Relaxed structures: Fm-3m Pt(110) on C2/c SrAl4O7(001)

11 cells of Pt(110) on 2 of SrAl4O7(001), with [3-3-2] along [010]; the film is strained by −0.3% and −2.4% in the plane and +2.4% along its normal. The learned potential PET-MAD placed the film on the substrate, for up to three pairs of terminations. DFT then relaxed up to 6 Å on each side of the interface, with the rest of the substrate held and the rest of the film rigid, and the same atoms of each slab alone.

The interface (Al56O98Pt99Sr14), relaxed in r2SCAN+rVV10:
267
Lattice="-5.1318 7.4076 0 -10.6926 -7.4076 0 0 0 44.8" pbc="T T F"
O -10.312 3.321 7.204
O -2.399 3.321 7.204
O -10.161 -6.094 7.363
O -7.38 1.314 7.363
O -14.143 -1.372 7.72
O -6.231 -1.372 7.72
O -9.19 -0.675 7.798
O -1.278 -0.675 7.798
Al -15.4 -0.3 8.006
Al -7.488 -0.3 8.006
Sr -10.671 1.319 7.973
Sr -2.759 1.319 7.973
Al -9.097 -5.103 8.16
Al -13.264 -2.75 8.221
Al -5.352 -2.75 8.221
Al -6.316 2.304 8.16
O -9.17 -3.479 8.568
Al -9.922 -1.957 8.621
O -6.39 3.929 8.568
Al -7.141 5.45 8.621
O -11.653 -2.025 8.854
O -3.741 -2.025 8.854
O -13.058 1.572 9.205
O -5.146 1.572 9.205
O -5.875 -3.346 9.858
O -15.261 -0.106 9.901
O -7.349 -0.106 9.901
O -3.095 4.062 9.858
O -9.68 1.507 10.305
O -1.768 1.507 10.305
O -9.772 -1.424 10.457
Al -13.706 0.538 10.492
Al -5.794 0.539 10.492
O -6.992 5.983 10.457
Al -11.573 -1.785 10.621
Al -3.66 -1.785 10.621
Sr -8.083 -3.609 10.81
Al -8.849 0.094 10.805
Al -0.937 0.094 10.805
Sr -5.303 3.799 10.81
Al -10.187 3.017 10.972
Al -2.275 3.017 10.972
O -12.531 -0.51 11.21
O -4.619 -0.509 11.21
O -11.681 -3.277 11.579
O -8.9 4.131 11.579
O -8.967 -5.774 11.825
O -6.186 1.633 11.825
O -11.263 2.734 12.33
O -3.351 2.734 12.33
O -8.483 0.217 12.593
O -0.571 0.217 12.593
O -7.747 -2.526 12.978
O -4.966 4.882 12.978
Al -10.048 -6.008 13.171
Al -7.268 1.4 13.171
Al -11.4 -3.07 13.332
Al -8.62 4.337 13.332
O -10.554 -1.552 13.409
O -2.642 -1.552 13.409
Sr -12.014 0.555 13.409
Sr -4.102 0.555 13.409
Al -8.835 -1.294 13.487
Al -6.055 6.114 13.487
Al -6.561 -3.591 13.647
Al -3.78 3.816 13.647
O -10.629 -4.523 13.841
O -7.848 2.885 13.841
O -12.939 -2.869 14.226
O -5.026 -2.869 14.226
O -14.318 0.618 14.489
O -6.405 0.618 14.489
O -7.16 -4.534 14.988
O -4.38 2.873 14.988
O -8.539 -1.047 15.251
O -5.759 6.361 15.251
O -10.849 0.606 15.636
O -2.937 0.606 15.636
Al -14.917 -0.325 15.83
Al -7.005 -0.325 15.83
Al -12.642 -2.623 15.99
Al -4.73 -2.623 15.99
Sr -9.464 -4.471 16.068
O -10.924 -2.364 16.068
Al -10.078 -0.846 16.146
Al -2.165 -0.846 16.146
Sr -6.684 2.936 16.068
O -8.143 5.043 16.068
Al -11.43 2.091 16.306
Al -3.517 2.091 16.306
O -13.731 -1.391 16.5
O -5.819 -1.391 16.5
O -10.214 3.274 16.884
O -2.302 3.274 16.884
O -10.215 -6.651 17.148
O -7.434 0.757 17.148
O -12.523 1.861 17.647
O -4.611 1.861 17.647
O -9.743 -0.655 17.91
O -1.831 -0.655 17.91
O -9.007 -3.399 18.295
O -6.226 4.009 18.295
Al -8.528 0.527 18.489
Al -0.615 0.527 18.489
Al -12.66 -3.943 18.649
Al -9.88 3.464 18.649
O -11.814 -2.425 18.727
O -3.902 -2.425 18.727
Sr -13.274 -0.318 18.727
Sr -5.361 -0.318 18.727
Al -10.095 -2.166 18.804
Al -7.315 5.241 18.804
Al -7.82 -4.464 18.965
Al -5.04 2.943 18.965
O -11.889 -5.395 19.158
O -9.108 2.012 19.158
O -6.286 -3.742 19.543
O -3.506 3.665 19.543
O -7.648 -0.289 19.773
O -15.575 -0.239 19.807
O -8.403 -5.38 20.346
O -5.658 1.999 20.294
O -9.804 -1.911 20.568
O -7.047 5.512 20.573
O -12.177 -0.297 21.011
O -4.267 -0.276 21.032
Al -8.24 -1.228 21.12
Al -5.534 6.274 21.15
Al -5.986 -3.569 21.294
Al -3.206 3.979 21.267
O -12.184 -3.203 21.381
Sr -7.956 2.076 21.442
O -9.418 4.172 21.392
Sr -10.721 -5.263 21.465
Al -11.316 -1.702 21.517
Al -3.442 -1.722 21.498
Al -4.785 1.269 21.627
Al -12.726 1.201 21.682
O -7.084 -2.34 21.775
O -4.332 5.188 21.78
O -3.543 2.457 22.135
O -11.374 2.295 22.192
O -8.605 -0.118 22.42
O -0.907 -0.025 22.433
O -13.877 0.998 23.008
O -5.852 1.107 23.002
O -10.886 -1.534 23.254
O -3.109 -1.495 23.268
O -7.603 3.105 23.715
Sr -6.298 -1.237 23.817
Al -9.546 -0.486 23.848
Al -1.989 -0.182 23.812
O -10.278 -4.266 23.871
Al -10.957 2.483 23.936
Al -3.337 2.762 23.887
Sr -14.611 -1.323 23.996
O -5.07 -3.363 24.116
O -13.017 -3.251 24.052
Al -11.315 -2.935 24.336
Al -8.509 4.446 24.33
Al -9.057 -5.386 24.439
Al -6.313 2.144 24.365
O -10.025 1.093 24.495
O -2.747 1.252 24.488
O -4.909 3.25 24.538
O -7.395 -4.801 24.719
O -8.477 -1.533 24.769
O -6.074 6.644 25.103
Pt -10.703 -6.457 26.195
Pt -6.784 0.65 26.336
Pt -7.195 5.284 26.304
Pt -8.856 -2.66 26.377
Pt -4.449 -0.819 26.445
Pt -9.267 1.79 26.373
Pt -11.247 -1.574 26.458
Pt -2.389 2.277 26.453
Pt -4.81 3.842 26.541
Pt -6.601 -4.189 26.551
Pt -13.485 -0.185 26.565
Pt -8.724 -5.222 27.647
Pt -11.019 -3.94 27.621
Pt -7.065 2.898 27.649
Pt -9.397 4.239 27.596
Pt -6.623 -1.767 27.725
Pt -13.34 -2.584 27.755
Pt -9.008 -0.462 27.797
Pt -11.387 0.827 27.802
Pt -4.665 1.462 27.781
Pt -2.259 0.091 27.862
Pt -4.987 6.194 27.862
Pt -8.815 -2.867 29.136
Pt -9.183 1.885 29.119
Pt -10.762 -6.224 29.173
Pt -6.426 -4.185 29.187
Pt -6.823 0.527 29.216
Pt -2.467 2.488 29.184
Pt -4.846 3.839 29.19
Pt -7.229 5.181 29.194
Pt -11.182 -1.539 29.253
Pt -4.475 -0.87 29.257
Pt -13.519 -0.16 29.307
Pt -8.604 -5.189 30.593
Pt -10.973 -3.888 30.582
Pt -13.348 -2.562 30.621
Pt -6.634 -1.864 30.609
Pt -8.984 -0.502 30.618
Pt -2.262 0.153 30.637
Pt -11.34 0.866 30.625
Pt -4.644 1.518 30.629
Pt -7.017 2.86 30.597
Pt -9.379 4.186 30.587
Pt -5.028 6.222 30.635
Pt -10.78 -6.234 32.037
Pt -6.425 -4.214 32.037
Pt -8.797 -2.867 32.037
Pt -11.168 -1.52 32.037
Pt -4.442 -0.847 32.037
Pt -13.54 -0.173 32.037
Pt -6.814 0.5 32.037
Pt -9.185 1.847 32.037
Pt -2.459 2.52 32.037
Pt -4.83 3.867 32.037
Pt -7.202 5.214 32.037
Pt -8.601 -5.224 33.435
Pt -10.972 -3.877 33.435
Pt -13.344 -2.53 33.435
Pt -6.618 -1.857 33.435
Pt -8.989 -0.51 33.435
Pt -2.263 0.164 33.435
Pt -11.361 0.837 33.435
Pt -4.635 1.51 33.435
Pt -7.006 2.857 33.435
Pt -9.378 4.204 33.435
Pt -5.023 6.224 33.435
Pt -10.775 -6.233 34.859
Pt -6.42 -4.213 34.859
Pt -8.792 -2.866 34.859
Pt -11.164 -1.519 34.859
Pt -4.437 -0.846 34.859
Pt -13.535 -0.172 34.859
Pt -6.809 0.501 34.859
Pt -9.18 1.848 34.859
Pt -2.454 2.521 34.859
Pt -4.826 3.868 34.859
Pt -7.197 5.215 34.859
Pt -8.594 -5.221 36.361
Pt -10.966 -3.875 36.361
Pt -13.337 -2.528 36.361
Pt -6.611 -1.854 36.361
Pt -8.983 -0.508 36.361
Pt -2.256 0.166 36.361
Pt -11.354 0.839 36.361
Pt -4.628 1.513 36.361
Pt -7 2.86 36.361
Pt -9.371 4.206 36.361
Pt -5.016 6.227 36.361
Pt -10.768 -6.233 37.594
Pt -6.413 -4.212 37.594
Pt -8.785 -2.865 37.594
Pt -11.156 -1.519 37.594
Pt -4.43 -0.845 37.594
Pt -13.528 -0.172 37.594
Pt -6.801 0.502 37.594
Pt -9.173 1.849 37.594
Pt -2.447 2.522 37.594
Pt -4.818 3.869 37.594
Pt -7.19 5.216 37.594

The strained slab of Fm-3m Pt(110) alone (Pt99), relaxed in r2SCAN+rVV10:
99
Lattice="-5.1318 7.4076 0 -10.6926 -7.4076 0 0 0 25.6" pbc="T T F"
Pt -10.784 -6.226 7.284
Pt -6.429 -4.206 7.284
Pt -8.801 -2.859 7.284
Pt -11.173 -1.512 7.284
Pt -4.447 -0.838 7.284
Pt -13.544 -0.165 7.284
Pt -6.818 0.508 7.284
Pt -9.19 1.855 7.284
Pt -2.463 2.529 7.284
Pt -4.835 3.876 7.284
Pt -7.207 5.222 7.284
Pt -8.609 -5.215 8.5
Pt -10.98 -3.869 8.5
Pt -13.352 -2.522 8.5
Pt -6.626 -1.849 8.5
Pt -8.997 -0.502 8.5
Pt -2.271 0.172 8.5
Pt -11.369 0.845 8.499
Pt -4.642 1.519 8.5
Pt -7.014 2.866 8.5
Pt -9.386 4.212 8.5
Pt -5.031 6.233 8.5
Pt -10.791 -6.226 10.007
Pt -6.436 -4.205 10.007
Pt -8.808 -2.858 10.007
Pt -11.179 -1.512 10.007
Pt -4.453 -0.838 10.007
Pt -13.551 -0.165 10.007
Pt -6.825 0.508 10.008
Pt -9.196 1.855 10.007
Pt -2.47 2.529 10.007
Pt -4.841 3.876 10.008
Pt -7.213 5.223 10.007
Pt -8.615 -5.216 11.386
Pt -10.986 -3.869 11.386
Pt -13.358 -2.522 11.386
Pt -6.632 -1.849 11.385
Pt -9.003 -0.502 11.386
Pt -2.277 0.172 11.385
Pt -11.375 0.845 11.385
Pt -4.649 1.518 11.385
Pt -7.02 2.865 11.386
Pt -9.392 4.212 11.385
Pt -5.037 6.232 11.386
Pt -10.792 -6.226 12.806
Pt -6.437 -4.206 12.806
Pt -8.809 -2.859 12.806
Pt -11.181 -1.512 12.806
Pt -4.454 -0.839 12.806
Pt -13.552 -0.165 12.806
Pt -6.826 0.508 12.806
Pt -9.197 1.855 12.806
Pt -2.471 2.529 12.806
Pt -4.843 3.875 12.806
Pt -7.214 5.222 12.806
Pt -8.613 -5.216 14.205
Pt -10.985 -3.869 14.205
Pt -13.356 -2.522 14.205
Pt -6.63 -1.849 14.205
Pt -9.001 -0.502 14.205
Pt -2.275 0.172 14.205
Pt -11.373 0.845 14.205
Pt -4.647 1.518 14.205
Pt -7.018 2.865 14.205
Pt -9.39 4.212 14.205
Pt -5.035 6.232 14.205
Pt -10.787 -6.225 15.629
Pt -6.433 -4.205 15.629
Pt -8.804 -2.858 15.629
Pt -11.176 -1.511 15.629
Pt -4.449 -0.838 15.629
Pt -13.547 -0.164 15.629
Pt -6.821 0.509 15.629
Pt -9.193 1.856 15.629
Pt -2.466 2.529 15.629
Pt -4.838 3.876 15.629
Pt -7.21 5.223 15.629
Pt -8.606 -5.213 17.131
Pt -10.978 -3.867 17.131
Pt -13.35 -2.52 17.131
Pt -6.623 -1.846 17.131
Pt -8.995 -0.499 17.131
Pt -2.269 0.174 17.131
Pt -11.366 0.847 17.131
Pt -4.64 1.521 17.131
Pt -7.012 2.868 17.131
Pt -9.383 4.215 17.131
Pt -5.029 6.235 17.131
Pt -10.78 -6.224 18.364
Pt -6.425 -4.204 18.364
Pt -8.797 -2.857 18.364
Pt -11.168 -1.51 18.364
Pt -4.442 -0.837 18.364
Pt -13.54 -0.164 18.364
Pt -6.814 0.51 18.364
Pt -9.185 1.857 18.364
Pt -2.459 2.53 18.364
Pt -4.83 3.877 18.364
Pt -7.202 5.224 18.364
